Relaxed structures from a DFT study of an N vacancy near the interface of Si2N2O on Si(001)

They can include metastable forms and reference structures, such as a clean host or a free molecule. Learned potentials proposed many of the starting structures, and made any amorphous part.

A periodic cell (H16N99O50Si322, charge +1), relaxed in HSE06:
487
Lattice="11.5491 11.5491 0 -11.5491 11.5491 0 -0.0578 0.2343 28.0609" pbc="T T T"
O -4.226 7.476 0.098
O 7.261 7.533 0.08
N -0.203 0.234 0.158
N -0.231 11.747 0.189
N -8.033 14.91 0.383
N 3.514 14.863 0.352
Si -2.035 3.919 0.735
Si -5.017 11.524 0.681
Si 6.573 11.498 0.688
Si -2.038 15.457 0.736
Si -5.686 7.636 0.864
Si 5.856 7.652 0.946
Si -10.149 11.89 0.882
Si 1.376 11.866 0.908
Si 5.103 15.238 0.937
Si 1.356 19.303 0.904
Si 1.199 7.691 1
Si -1.86 11.658 0.995
Si 9.729 11.653 0.984
Si -6.437 15.262 0.974
Si -1.081 19.355 1.018
Si -1.199 7.813 1.065
Si 2.09 15.552 1.135
Si 2.088 4.015 1.174
Si -9.647 9.805 2.027
Si 1.916 9.785 2.022
Si -1.962 5.849 2.132
Si -5.597 9.66 2.09
Si 5.987 9.672 2.142
Si -5.734 13.368 2.146
Si 5.821 13.358 2.123
Si -1.927 17.414 2.1
Si 5.608 5.715 2.24
Si 5.566 17.262 2.194
Si -2.005 2.063 2.256
Si -1.818 9.71 2.301
Si -2.019 13.616 2.268
Si -1.782 21.235 2.265
Si 1.68 2.072 2.425
Si 1.909 5.95 2.416
Si 1.674 13.626 2.418
Si 1.916 17.516 2.361
Si -7.655 9.762 3.376
Si 3.905 9.764 3.397
Si -3.939 5.808 3.474
Si -7.742 13.466 3.506
Si 3.808 13.463 3.491
Si -3.892 17.358 3.483
Si -0.096 5.768 3.633
Si -3.793 9.629 3.591
Si 7.808 9.633 3.6
Si 0.096 9.741 3.631
Si -3.917 13.545 3.615
Si 7.637 13.542 3.597
Si -0.073 17.32 3.605
Si 0.105 21.299 3.617
Si 3.831 5.939 3.719
Si 3.812 17.478 3.696
Si -0.182 2.041 3.754
Si -0.184 13.591 3.753
Si -3.887 3.932 4.913
Si 3.827 3.883 4.884
Si -3.881 7.708 4.924
Si -0.027 7.765 4.935
Si -7.69 7.901 4.915
Si 3.862 7.907 4.935
Si -7.726 11.591 4.895
Si -3.86 11.588 4.93
Si 3.818 11.599 4.898
Si 7.708 11.593 4.928
Si 3.829 15.429 4.871
Si -3.87 15.486 4.925
Si -3.859 19.259 4.929
Si -0.012 19.315 4.917
Si -0.034 0.073 5.019
Si -0.036 11.623 5.021
Si -0.077 3.938 5.071
Si -0.072 15.496 5.059
Si 1.926 3.896 6.286
Si -5.793 7.804 6.306
Si -1.958 7.752 6.306
Si 1.917 7.789 6.283
Si 5.771 7.807 6.309
Si -9.626 11.621 6.304
Si -5.801 11.615 6.267
Si -1.973 11.595 6.341
Si 1.92 11.625 6.308
Si 5.755 11.612 6.258
Si 9.585 11.601 6.347
Si 1.928 15.444 6.276
Si -5.808 15.489 6.26
Si 5.734 15.482 6.257
Si -1.938 19.302 6.305
Si 1.921 19.337 6.275
Si -2.015 3.935 6.35
Si -2 15.484 6.354
Si 1.935 5.83 7.621
Si 5.733 5.846 7.643
Si -5.795 13.563 7.617
Si 5.754 13.557 7.615
Si 1.938 17.378 7.613
Si 5.729 17.391 7.64
Si -1.968 5.842 7.696
Si -5.794 9.725 7.668
Si -1.977 9.677 7.691
Si 1.894 9.702 7.663
Si 5.761 9.728 7.669
Si 9.578 9.678 7.691
Si -9.63 13.546 7.66
Si -1.968 13.542 7.675
Si 1.918 13.55 7.659
Si 9.581 13.546 7.678
Si -1.96 17.394 7.697
Si 1.895 21.248 7.66
Si -0.02 2.004 9.003
Si -3.906 5.835 9.029
Si 0.005 5.802 8.986
Si 3.821 5.822 9.018
Si -7.725 9.718 9.022
Si -0.024 9.691 9.023
Si 3.826 9.718 9.021
Si -7.706 13.576 9
Si -3.896 13.557 9.015
Si -0.021 13.55 9.001
Si 3.843 13.573 8.997
Si 7.652 13.554 9.015
Si -3.9 17.386 9.028
Si 0.012 17.352 8.985
Si 3.819 17.369 9.015
Si -0.021 21.243 9.024
Si -3.897 9.722 9.055
Si 7.657 9.723 9.055
Si 0.002 7.723 10.323
Si 3.823 7.759 10.332
Si 0.006 19.273 10.322
Si 3.823 19.307 10.331
Si -0.019 0.096 10.366
Si -0.008 3.902 10.401
Si -3.91 7.766 10.358
Si 7.644 7.767 10.358
Si -0.02 11.642 10.363
Si -7.716 11.677 10.366
Si -3.895 11.669 10.406
Si 3.833 11.677 10.366
Si 7.657 11.668 10.407
Si -7.736 15.457 10.418
Si -3.891 15.454 10.41
Si -0.008 15.45 10.398
Si 3.813 15.456 10.415
Si 7.657 15.452 10.411
Si -1.94 7.729 11.632
Si -1.936 19.279 11.632
Si -5.833 7.731 11.707
Si 5.719 7.731 11.703
Si 1.915 7.76 11.692
Si -9.638 11.716 11.72
Si -1.94 11.655 11.718
Si 1.91 11.714 11.719
Si 9.611 11.655 11.723
Si 1.917 19.31 11.691
Si -1.942 3.893 11.759
Si 1.892 3.901 11.815
Si -5.826 11.678 11.77
Si 5.724 11.68 11.769
Si -5.818 15.433 11.788
Si -1.941 15.445 11.756
Si 1.892 15.449 11.811
Si 5.73 15.435 11.786
Si -9.642 9.745 12.948
Si -1.931 9.658 12.939
Si 1.903 9.743 12.948
Si -1.923 21.206 12.941
Si -5.858 9.681 12.987
Si 5.695 9.681 12.981
Si -1.979 5.86 13.051
Si 1.92 5.873 13.113
Si -5.807 17.371 13.106
Si -1.974 17.411 13.052
Si 1.92 17.421 13.107
Si 5.741 17.369 13.107
Si -1.899 1.981 13.171
Si -1.896 13.532 13.163
Si -5.832 13.559 13.248
Si 5.717 13.565 13.245
Si -9.661 13.547 13.258
Si 1.885 13.546 13.255
Si -3.885 9.547 14.201
Si 7.669 9.55 14.195
Si -7.78 9.699 14.337
Si 3.772 9.701 14.328
Si -0.007 9.833 14.265
Si 0.002 21.375 14.271
Si -0.062 5.99 14.38
Si -0.055 17.541 14.379
Si -3.879 5.782 14.457
Si 3.852 5.802 14.504
Si -3.817 13.485 14.51
Si 7.726 13.493 14.517
Si -3.877 17.33 14.452
Si 3.847 17.353 14.501
Si -0.038 2.036 14.676
Si -7.759 13.532 14.703
Si 3.789 13.54 14.694
Si -0.041 13.595 14.675
Si -0.038 8.002 15.646
Si -3.892 11.37 15.591
Si 7.66 11.373 15.585
Si -3.958 7.752 15.721
Si 3.778 7.809 15.709
Si -3.942 19.304 15.714
Si 3.771 19.353 15.714
Si -0.013 19.546 15.654
Si -0.01 4.18 15.831
Si -0.001 15.74 15.838
Si -3.744 3.896 15.888
Si -7.755 11.439 15.91
Si 3.802 11.448 15.892
Si -0.119 11.504 15.922
Si -3.73 15.437 15.873
Si -0.105 23.043 15.931
Si 3.817 3.999 16.077
Si 3.802 15.553 16.073
Si -2.007 8.228 16.898
Si -5.706 10.682 16.89
Si 5.846 10.691 16.885
Si -1.985 19.777 16.887
Si 1.839 7.873 17.045
Si 5.662 8.173 17.038
Si -5.904 8.172 17.052
Si 9.376 11.133 17.146
Si 1.853 19.409 17.08
Si -2.184 11.117 17.16
Si 1.826 11.128 17.223
Si -5.633 15.194 17.214
Si 5.888 15.224 17.218
Si -1.829 4.425 17.297
Si 1.794 4.617 17.293
Si -9.724 11.095 17.259
Si -1.825 15.978 17.292
Si 1.796 16.187 17.316
N 1.876 9.471 17.935
N 1.656 6.288 17.971
N -2.46 9.59 18.044
N 9.126 9.6 18.022
O -2.244 12.537 18.02
O 9.294 12.557 18.001
N 1.687 17.844 18.023
N 1.908 20.986 17.983
H -1.504 3.362 18.269
N -5.443 13.728 18.259
N 6.085 13.752 18.252
H -1.512 14.909 18.259
Si -1.806 6.584 18.442
O 5.346 7.23 18.392
O -6.241 7.26 18.418
Si -1.777 18.138 18.44
O 1.504 3.477 18.463
O 1.489 15.048 18.481
N -9.62 12.192 18.613
N 1.94 12.209 18.59
N -5.167 16.217 18.597
N 6.29 16.242 18.619
Si -5.387 12.029 18.725
Si 6.158 12.061 18.709
N -3.309 7.159 19.076
N -3.277 18.723 19.078
Si 1.734 2.197 19.416
Si 5.537 5.934 19.365
Si 8.337 8.87 19.445
Si 1.731 13.754 19.409
Si 5.482 17.524 19.414
Si -3.264 8.85 19.467
Si -2.681 12.978 19.502
Si 8.851 13.025 19.476
Si -4.863 14.792 19.494
Si 6.634 14.816 19.5
Si 1.084 6.546 19.606
N -0.552 7.04 19.629
Si 1.616 9.482 19.629
N -6.688 11.202 19.603
N 4.857 11.226 19.592
N -0.527 18.587 19.628
Si -8.233 11.868 19.704
Si 3.311 11.894 19.701
Si 1.113 18.089 19.674
Si 1.669 20.987 19.687
N 4.129 5.056 19.866
H -3.667 6.678 19.894
O -4.739 9.39 19.948
O 6.862 9.427 19.891
N -4.052 12.022 19.883
N 7.494 12.053 19.87
H -3.623 18.249 19.905
O 0.052 9.65 20.02
N -8.174 13.571 19.965
N 3.371 13.598 19.961
N -3.269 14.543 19.978
N 8.24 14.581 19.957
N 4.093 16.678 19.999
O 0.099 21.193 20.046
N 2.096 7.91 20.2
N 2.107 19.439 20.342
O 10.124 12.744 20.441
O -1.416 12.674 20.468
N -9.014 10.611 20.615
N 2.484 10.638 20.601
Si -7.402 14.921 20.626
N 1.344 5.296 20.702
Si -0.725 8.392 20.708
Si 5.561 10.044 20.7
Si 4.111 14.963 20.659
Si -0.692 19.935 20.711
O -5.302 6.472 20.821
Si -6.044 10.014 20.763
O -5.811 14.658 20.827
O 5.704 14.671 20.839
N 1.326 16.847 20.784
O -5.301 17.974 20.806
N 0.817 2.506 20.944
N -2.34 8.778 20.937
N 0.819 14.006 20.935
N -2.3 20.368 20.916
Si 3.013 5.422 21.07
Si 2.983 17.016 21.245
N 4.788 8.598 21.308
N -6.833 8.591 21.449
Si -0.702 2.091 21.585
Si 3.153 8.098 21.551
Si -4.066 11.886 21.598
Si 7.511 11.905 21.584
Si -0.674 13.559 21.609
Si -3.113 3.279 21.669
Si -3.082 14.786 21.691
O -1.503 3.516 21.777
Si 1.354 3.926 21.776
N 3.082 3.892 21.831
O -1.471 14.983 21.827
Si 1.33 15.431 21.784
Si 3.064 19.675 21.814
N 3.047 15.419 21.877
Si 5.934 7.46 22.043
N 6.051 11.132 21.977
N -5.541 11.156 22.001
H -3.858 4.447 22.114
Si -5.666 7.433 22.105
H -3.807 15.971 22.132
O -0.052 8.201 22.183
O -0.047 19.689 22.184
N 3.159 6.568 22.279
Si 2.431 10.696 22.286
Si -9.128 10.785 22.287
N -2.86 10.961 22.336
N 8.727 10.996 22.338
Si -2.905 9.282 22.47
Si 8.704 9.31 22.457
N -3.491 13.303 22.501
N 8.049 13.334 22.484
N 3.055 18.123 22.521
N -4.405 8.452 22.746
N 7.199 8.453 22.705
O -7.948 11.745 22.741
N 2.616 9.103 22.797
O -10.45 11.479 22.85
O 3.632 11.602 22.769
N -8.991 9.26 22.987
O 1.159 11.187 23.111
N -0.785 1.456 23.212
Si 5.152 11.835 23.222
Si -6.432 11.91 23.228
N -0.742 12.859 23.211
N 0.837 4.363 23.433
Si -2.403 12.228 23.408
Si 9.151 12.287 23.405
N 5.127 13.545 23.37
N -6.389 13.633 23.382
H 6.004 14.048 23.398
H -5.497 14.108 23.399
N 0.781 15.779 23.435
N -6.173 6.352 23.463
N 5.37 6.462 23.461
H -4.775 8.773 23.64
Si -0.513 8.125 23.735
H 6.901 8.625 23.662
Si -0.471 19.593 23.744
Si 3.755 6.008 23.777
Si 0.831 1.141 23.887
O -3.597 6.029 23.882
N -1.876 9.139 23.916
O -3.64 17.601 23.895
N -1.815 20.677 23.9
N -1.026 6.545 23.976
Si 0.84 12.529 23.962
N 2.177 13.628 23.967
N -9.335 13.767 23.956
Si 3.766 17.494 23.992
N -1.053 18.028 23.969
Si 3.85 14.118 24.306
Si -7.662 14.234 24.309
Si 2.379 8.76 24.381
N 3.471 15.829 24.44
Si -0.257 16.626 24.426
N 3.487 4.453 24.457
Si -0.192 5.184 24.452
Si -5.026 5.947 24.614
Si -5.061 17.566 24.644
Si 2.15 20.885 24.642
Si 1.895 3.757 24.673
Si 1.864 15.197 24.668
Si -2.339 5.951 24.849
N 0.8 8.318 24.848
N 5.457 11.341 24.823
N -6.171 11.411 24.832
N 0.862 19.718 24.836
O 2.964 7.168 24.89
N -3.046 11.577 24.908
N 8.544 11.591 24.908
Si -2.375 17.474 24.855
H -9.872 10.654 24.952
N -1.698 15.889 25.039
N -1.604 4.399 25.056
H 5.752 10.413 25.081
H -6.387 10.475 25.144
H 3.047 9.685 25.318
Si -2.397 10.039 25.291
Si 9.232 10.054 25.267
O 6.552 16.009 25.251
O -5.053 16.083 25.292
N 3.205 18.315 25.408
O 0.623 12.091 25.509
O -10.947 12.323 25.451
O 6.395 7.209 25.75
O -8.134 9.288 25.729
O -5.132 7.097 25.767
N 0.764 5.635 25.905
N 0.685 17.031 25.858
Si 1.507 18.496 25.867
Si 1.439 7.162 25.972
N 4.126 13.578 25.966
N -7.407 13.717 25.969
O -3.532 9.192 26.099
O 8.106 9.213 26.106
Si 5.448 12.516 26.078
Si -6.127 12.587 26.071
N -4.669 13.541 26.129
N 6.882 13.509 26.162
O -1.095 22.063 26.245
N 1.653 3.322 26.335
O -2.651 6.704 26.253
O -1.205 10.463 26.317
N -1.722 13.266 26.313
N 9.821 13.312 26.325
N 1.625 14.741 26.335
O -2.7 18.227 26.262
Si -3.284 12.548 26.371
Si 8.286 12.549 26.382
Si -1.748 3.455 26.464
Si 11.005 12.049 26.532
Si -1.775 14.961 26.465
Si -3.886 7.705 26.603
Si -0.572 11.972 26.566
Si -4.665 15.197 26.627
Si 6.899 15.171 26.62
Si -3.884 19.293 26.607
Si 3.528 19.486 26.644
Si -8.599 14.04 27.154
Si 2.944 13.953 27.151
Si 0.826 4.481 27.288
Si 0.808 15.935 27.255
N -3.148 3.892 27.37
N 1.891 7.827 27.449
N -3.161 15.414 27.384
N 1.969 19.196 27.384
O 5.499 11.644 27.46
O -6.115 11.741 27.47
O -5.728 15.781 27.65
O 5.816 15.77 27.615
N -0.733 4.031 27.711
O -6.859 8.029 27.727
H -1.581 8.174 27.694
N -0.75 15.517 27.71
H -1.562 19.719 27.671
Si 3.223 9.024 27.764
O 2.405 12.55 27.815
O -9.145 12.617 27.775
O 4.499 8.008 27.998
N 8.173 11.85 28.01
N -3.416 11.868 28.009

A periodic cell (H16N99O50Si322, net moment 1 μB), relaxed in HSE06:
487
Lattice="11.5491 11.5491 0 -11.5491 11.5491 0 -0.0578 0.2343 28.0609" pbc="T T T"
O 7.193 7.553 0.034
O -4.231 7.461 0.089
N -0.214 0.231 0.155
N -0.233 11.744 0.199
N -8.035 14.848 0.396
N 3.517 14.868 0.359
Si -2.01 3.924 0.718
Si -5.016 11.522 0.682
Si 6.565 11.501 0.691
Si -2.038 15.457 0.741
Si -5.681 7.632 0.864
Si 5.796 7.667 0.913
Si -10.159 11.914 0.87
Si 1.368 11.893 0.925
Si 5.108 15.238 0.945
Si -6.445 15.255 0.95
Si 1.358 19.323 0.904
Si 1.23 7.883 1.043
Si -1.862 11.66 1.005
Si 9.721 11.659 0.98
Si -1.083 19.364 1.013
Si 2.106 4.073 1.123
Si -1.191 7.849 1.099
Si 2.097 15.572 1.137
Si -9.653 9.827 2.025
Si -1.942 5.859 2.124
Si -5.598 9.66 2.091
Si 5.962 9.672 2.13
Si 1.876 9.871 2.131
Si -5.731 13.374 2.139
Si 5.823 13.361 2.133
Si -1.929 17.421 2.097
Si -2.002 2.074 2.249
Si 5.591 5.719 2.216
Si 5.574 17.263 2.199
Si -1.832 9.731 2.339
Si -2.02 13.621 2.275
Si -1.79 21.241 2.262
Si 1.686 2.122 2.389
Si 1.928 6.012 2.381
Si 1.673 13.655 2.425
Si 1.92 17.536 2.361
Si -7.658 9.77 3.373
Si 3.901 9.781 3.417
Si -3.923 5.813 3.469
Si -7.748 13.478 3.491
Si 3.808 13.47 3.497
Si -3.904 17.366 3.466
Si -0.073 5.789 3.617
Si -3.808 9.645 3.608
Si 7.791 9.632 3.586
Si -3.922 13.551 3.615
Si 7.644 13.551 3.597
Si -0.073 17.334 3.602
Si 0.1 21.312 3.614
Si -0.168 2.056 3.736
Si 3.828 5.941 3.713
Si 0.067 9.791 3.681
Si 3.816 17.487 3.698
Si -0.186 13.609 3.761
Si -3.881 3.941 4.914
Si 3.829 3.889 4.88
Si -3.879 7.712 4.925
Si -0.022 7.78 4.936
Si -7.689 7.91 4.915
Si 3.866 7.909 4.934
Si -7.728 11.605 4.888
Si -3.869 11.603 4.942
Si 3.826 11.613 4.914
Si 7.705 11.596 4.92
Si 3.83 15.438 4.874
Si -3.875 15.498 4.918
Si -3.863 19.262 4.922
Si -0.012 19.327 4.914
Si -0.032 0.09 5.01
Si -0.069 3.953 5.056
Si -0.047 11.662 5.059
Si -0.074 15.513 5.062
Si -2.005 3.945 6.343
Si 1.927 3.901 6.281
Si -5.791 7.809 6.306
Si -1.954 7.758 6.307
Si 1.921 7.795 6.284
Si 5.772 7.813 6.309
Si -9.626 11.629 6.299
Si -5.81 11.627 6.272
Si 1.924 11.638 6.321
Si 5.763 11.625 6.266
Si 9.586 11.608 6.337
Si -5.809 15.497 6.258
Si 1.928 15.452 6.277
Si 5.738 15.491 6.257
Si -1.941 19.309 6.299
Si 1.922 19.344 6.273
Si -1.986 11.614 6.36
Si -2.006 15.497 6.352
Si 1.936 5.834 7.619
Si 5.734 5.852 7.644
Si -5.797 13.573 7.621
Si 5.76 13.568 7.62
Si 1.939 17.386 7.614
Si 5.73 17.397 7.642
Si 1.92 2.003 7.656
Si -1.966 5.848 7.696
Si -9.653 9.707 7.656
Si -5.793 9.732 7.668
Si -1.977 9.684 7.694
Si 1.896 9.707 7.666
Si 5.764 9.735 7.669
Si 9.58 9.686 7.684
Si -1.975 13.561 7.684
Si 1.922 13.562 7.667
Si 9.583 13.553 7.671
Si -1.962 17.404 7.696
Si -0.019 2.007 8.999
Si -3.903 5.84 9.03
Si 0.007 5.806 8.986
Si 3.821 5.826 9.017
Si -7.724 9.721 9.021
Si -0.022 9.695 9.025
Si 3.83 9.724 9.022
Si -7.708 13.582 9
Si -3.901 13.566 9.023
Si -0.022 13.558 9.003
Si 3.847 13.582 9.001
Si 7.659 13.563 9.016
Si -3.901 17.392 9.031
Si 0.011 17.357 8.983
Si 3.82 17.374 9.017
Si -0.02 21.247 9.02
Si -3.897 9.727 9.057
Si 7.661 9.729 9.054
Si 0.003 7.726 10.325
Si 3.824 7.764 10.332
Si 0.006 19.278 10.32
Si 3.824 19.311 10.332
Si -0.017 0.099 10.362
Si -0.007 3.904 10.4
Si -3.907 7.77 10.361
Si 7.645 7.773 10.359
Si -0.018 11.647 10.362
Si -7.714 11.681 10.364
Si -3.894 11.673 10.408
Si 3.835 11.682 10.367
Si 7.661 11.674 10.406
Si -7.736 15.463 10.419
Si -3.892 15.461 10.417
Si -0.007 15.456 10.4
Si 3.815 15.462 10.419
Si 7.661 15.458 10.414
Si -1.937 7.731 11.636
Si -1.933 19.28 11.632
Si -5.831 7.732 11.708
Si 5.719 7.736 11.704
Si 1.917 7.762 11.693
Si -9.636 11.717 11.718
Si -1.937 11.654 11.719
Si 1.91 11.717 11.718
Si 9.614 11.658 11.722
Si 1.918 19.312 11.691
Si -1.939 3.896 11.761
Si 1.892 3.903 11.815
Si -5.826 11.679 11.77
Si 5.728 11.684 11.768
Si -5.82 15.437 11.791
Si -1.939 15.446 11.759
Si 5.733 15.437 11.787
Si 1.893 15.45 11.813
Si -9.64 9.746 12.947
Si -1.926 9.659 12.943
Si 1.903 9.747 12.947
Si -1.92 21.208 12.94
Si -5.857 9.682 12.988
Si 5.694 9.685 12.983
Si -1.976 5.861 13.056
Si 1.92 5.874 13.113
Si -5.807 17.374 13.105
Si -1.97 17.411 13.053
Si 1.922 17.422 13.108
Si 5.743 17.369 13.109
Si -1.896 1.982 13.172
Si -1.89 13.528 13.163
Si -5.832 13.56 13.248
Si 5.719 13.565 13.246
Si -9.659 13.546 13.257
Si 1.887 13.546 13.258
Si -3.883 9.545 14.2
Si 7.671 9.551 14.192
Si -7.78 9.695 14.337
Si 3.769 9.707 14.329
Si -0.002 9.833 14.271
Si 0.004 21.374 14.269
Si -0.058 5.992 14.385
Si -3.875 17.33 14.449
Si -0.052 17.537 14.383
Si -3.878 5.777 14.459
Si 3.852 5.802 14.502
Si -3.813 13.479 14.504
Si 7.728 13.491 14.517
Si 3.849 17.349 14.501
Si -0.034 2.036 14.678
Si -7.76 13.529 14.702
Si 3.79 13.535 14.697
Si -0.037 13.588 14.681
Si -3.89 11.367 15.591
Si 7.657 11.372 15.585
Si -3.958 7.748 15.719
Si 3.774 7.812 15.701
Si -0.029 8.004 15.653
Si -3.936 19.304 15.708
Si 3.772 19.347 15.714
Si -0.01 19.544 15.653
Si -0.004 4.18 15.834
Si 0.003 15.734 15.842
Si -3.745 3.89 15.892
Si -7.756 11.434 15.911
Si 3.8 11.447 15.903
Si -0.109 11.499 15.935
Si -3.725 15.432 15.863
Si -0.106 23.041 15.929
Si 3.819 3.996 16.074
Si 3.804 15.548 16.074
Si -2.006 8.224 16.893
Si -5.705 10.673 16.887
Si 5.846 10.69 16.89
Si -1.98 19.778 16.884
Si 5.662 8.169 17.022
Si 1.849 7.873 17.058
Si -5.904 8.163 17.052
Si 9.373 11.131 17.145
Si 1.854 19.396 17.081
Si -2.18 11.111 17.159
Si -5.626 15.177 17.2
Si 5.885 15.213 17.224
Si -1.827 4.419 17.296
Si 1.8 4.618 17.299
Si -9.727 11.083 17.259
Si 1.833 11.118 17.252
Si -1.826 15.975 17.289
Si 1.8 16.17 17.325
N 1.663 6.289 17.974
N 1.894 9.463 17.955
N -2.463 9.583 18.036
N 9.127 9.599 18.017
O -2.237 12.529 18.022
O 9.281 12.552 18.001
N 1.686 17.831 18.025
N 1.908 20.974 17.982
N -5.435 13.713 18.246
H -1.503 3.356 18.267
N 6.071 13.742 18.259
H -1.516 14.905 18.255
Si -1.805 6.579 18.436
O -6.245 7.246 18.414
O 5.34 7.208 18.354
Si -1.773 18.137 18.435
O 1.51 3.462 18.451
O 1.504 15.021 18.483
N -9.631 12.174 18.613
N 1.931 12.177 18.636
N -5.15 16.202 18.571
N 6.287 16.231 18.621
Si -5.385 12.017 18.723
Si 6.142 12.049 18.723
N -3.312 7.152 19.065
N -3.274 18.726 19.06
Si 5.534 5.913 19.329
Si 1.734 2.185 19.413
Si 8.334 8.868 19.441
Si 1.734 13.734 19.431
Si 5.478 17.512 19.416
Si -3.269 8.843 19.46
Si -2.677 12.966 19.505
Si 8.842 13.014 19.48
Si -4.855 14.781 19.479
Si 6.629 14.806 19.505
Si 1.086 6.55 19.614
N -0.554 7.039 19.616
N -6.689 11.186 19.596
N 4.849 11.208 19.606
N -0.526 18.579 19.626
Si 1.625 9.473 19.656
Si -8.236 11.851 19.695
Si 1.113 18.079 19.677
Si 1.67 20.977 19.687
N 4.131 5.022 19.816
Si 3.301 11.863 19.758
H -3.67 6.67 19.882
O -4.747 9.376 19.933
O 6.858 9.42 19.885
N -4.05 12.01 19.879
N 7.483 12.046 19.876
N -8.169 13.549 19.941
H -3.646 18.244 19.871
O 0.049 9.652 19.998
N 3.369 13.575 19.989
N -3.264 14.532 19.973
N 8.236 14.572 19.954
N 4.09 16.666 20.001
O 0.101 21.183 20.043
N 2.09 7.903 20.221
N 2.108 19.428 20.341
O 10.12 12.734 20.436
O -1.413 12.667 20.471
N -9.012 10.598 20.614
Si -7.397 14.901 20.598
N 1.346 5.283 20.683
Si -0.728 8.397 20.688
Si 5.555 10.021 20.715
N 2.494 10.599 20.661
Si 4.109 14.949 20.671
O -5.287 17.967 20.744
Si -0.692 19.927 20.711
O -5.303 6.463 20.818
Si -6.046 9.999 20.758
O -5.807 14.642 20.807
O 5.703 14.664 20.847
N 1.325 16.838 20.787
N 0.817 2.498 20.934
N -2.345 8.779 20.924
N 0.815 14.004 20.945
N -2.297 20.366 20.908
Si 3.023 5.401 21.03
Si 2.981 17.008 21.248
N 4.787 8.579 21.315
N -6.836 8.578 21.445
Si -0.699 2.083 21.577
Si 3.145 8.083 21.596
Si -4.067 11.876 21.595
Si 7.498 11.896 21.592
Si -0.677 13.553 21.619
Si -3.112 3.271 21.667
Si -3.086 14.778 21.689
O -1.502 3.507 21.764
Si 1.359 3.923 21.77
N 3.082 3.869 21.79
O -1.477 14.977 21.829
Si 1.327 15.426 21.794
Si 3.063 19.665 21.815
N 3.045 15.413 21.884
Si 5.945 7.421 22.009
N -5.539 11.137 21.994
N 6.042 11.12 21.987
H -3.855 4.442 22.108
Si -5.666 7.423 22.104
H -3.819 15.961 22.121
N 3.211 6.525 22.232
O -0.054 8.196 22.154
O -0.048 19.678 22.183
Si -9.129 10.777 22.286
N -2.861 10.954 22.334
N 8.721 10.989 22.335
Si 2.427 10.612 22.366
Si -2.903 9.274 22.465
Si 8.701 9.301 22.45
N -3.493 13.293 22.497
N 8.046 13.329 22.482
N 3.049 18.114 22.524
N -4.405 8.444 22.738
N 7.204 8.435 22.675
O -7.942 11.723 22.747
O -10.449 11.472 22.848
O 3.622 11.542 22.835
N 2.601 9.031 22.887
N -8.993 9.251 22.984
O 1.133 11.183 23.096
N -0.785 1.448 23.202
Si -6.424 11.887 23.229
N -0.748 12.858 23.22
Si 5.145 11.797 23.251
N 0.849 4.371 23.421
N 5.452 6.351 23.358
Si -2.404 12.22 23.408
Si 9.152 12.282 23.399
N 5.127 13.511 23.381
N -6.377 13.604 23.37
H 6.001 14.018 23.372
H -5.489 14.085 23.384
N 0.786 15.777 23.447
N -6.179 6.345 23.461
H 6.871 8.63 23.617
H -4.768 8.757 23.637
Si 3.817 5.991 23.742
Si -0.498 8.122 23.707
Si -0.465 19.596 23.748
Si 0.833 1.143 23.881
O -3.609 6.015 23.864
N -1.872 9.131 23.902
N -9.335 13.76 23.94
O -3.584 17.593 23.879
N -1.812 20.676 23.894
N -1.036 6.54 23.951
Si 0.84 12.511 23.963
N 2.179 13.616 23.97
Si 3.763 17.485 23.996
N -1.03 18.031 23.995
Si 3.854 14.103 24.311
Si -7.653 14.215 24.288
N 3.534 4.413 24.401
N 3.475 15.817 24.441
Si -0.241 16.626 24.446
Si -0.17 5.198 24.459
Si 2.444 8.556 24.507
Si 1.929 3.775 24.642
Si -5.029 5.946 24.613
Si -5.023 17.531 24.586
Si 2.162 20.888 24.642
Si 1.871 15.179 24.67
Si -2.342 5.931 24.82
O 3.23 7.124 24.794
N 0.782 8.303 24.836
N -6.155 11.39 24.832
N 0.869 19.729 24.841
N 5.475 11.328 24.852
N -3.038 11.566 24.91
N 8.547 11.592 24.902
Si -2.354 17.474 24.877
N -1.604 4.384 25.028
H -9.842 10.664 24.95
H -6.372 10.455 25.148
N -1.68 15.889 25.059
H 5.585 10.374 25.156
Si -2.383 10.025 25.283
Si 9.224 10.052 25.259
O 6.545 16.014 25.262
O -5.001 16.063 25.272
H 3.033 9.555 25.408
O -10.956 12.316 25.444
N 3.205 18.309 25.413
O 0.627 12.099 25.518
O 6.391 7.183 25.686
O -8.118 9.282 25.723
O -5.138 7.109 25.753
N 0.722 5.683 25.903
N 0.686 17.043 25.881
Si 1.508 18.505 25.875
N 4.124 13.58 25.976
N -7.409 13.692 25.954
O -3.515 9.179 26.097
O 8.094 9.206 26.083
Si 5.446 12.517 26.089
Si -6.126 12.573 26.068
N -4.665 13.526 26.131
O -2.671 6.672 26.234
N 6.88 13.511 26.164
O -1.105 22.058 26.245
N 1.674 3.354 26.306
Si 0.576 7.383 26.302
O -1.196 10.457 26.316
N -1.72 13.258 26.321
N 9.817 13.309 26.322
N 1.626 14.744 26.341
O -2.714 18.226 26.276
Si -1.734 3.458 26.45
Si -3.28 12.535 26.372
Si 8.284 12.549 26.375
Si 10.998 12.045 26.526
Si -1.768 14.951 26.477
Si -3.881 7.693 26.595
Si -0.567 11.965 26.572
Si -4.654 15.185 26.618
Si 6.909 15.173 26.624
Si -3.918 19.289 26.571
Si 3.535 19.484 26.644
Si -8.607 14.035 27.13
Si 0.837 4.528 27.237
Si 2.944 13.954 27.159
Si 0.81 15.938 27.263
N -3.133 3.892 27.364
N -3.157 15.403 27.392
N 1.975 19.21 27.387
N 1.775 7.798 27.474
O -6.113 11.73 27.471
O 5.475 11.661 27.48
O -5.735 15.769 27.624
O 5.831 15.767 27.629
N -0.71 4.019 27.7
Si 3.279 6.884 27.651
O -6.859 8.025 27.734
O -9.175 12.611 27.738
N -0.744 15.507 27.725
H -1.57 19.726 27.668
H -1.696 8.268 27.77
O 2.406 12.551 27.829
O 4.407 8.049 28.001
N -3.414 11.861 28.015
N 8.163 11.85 28.009
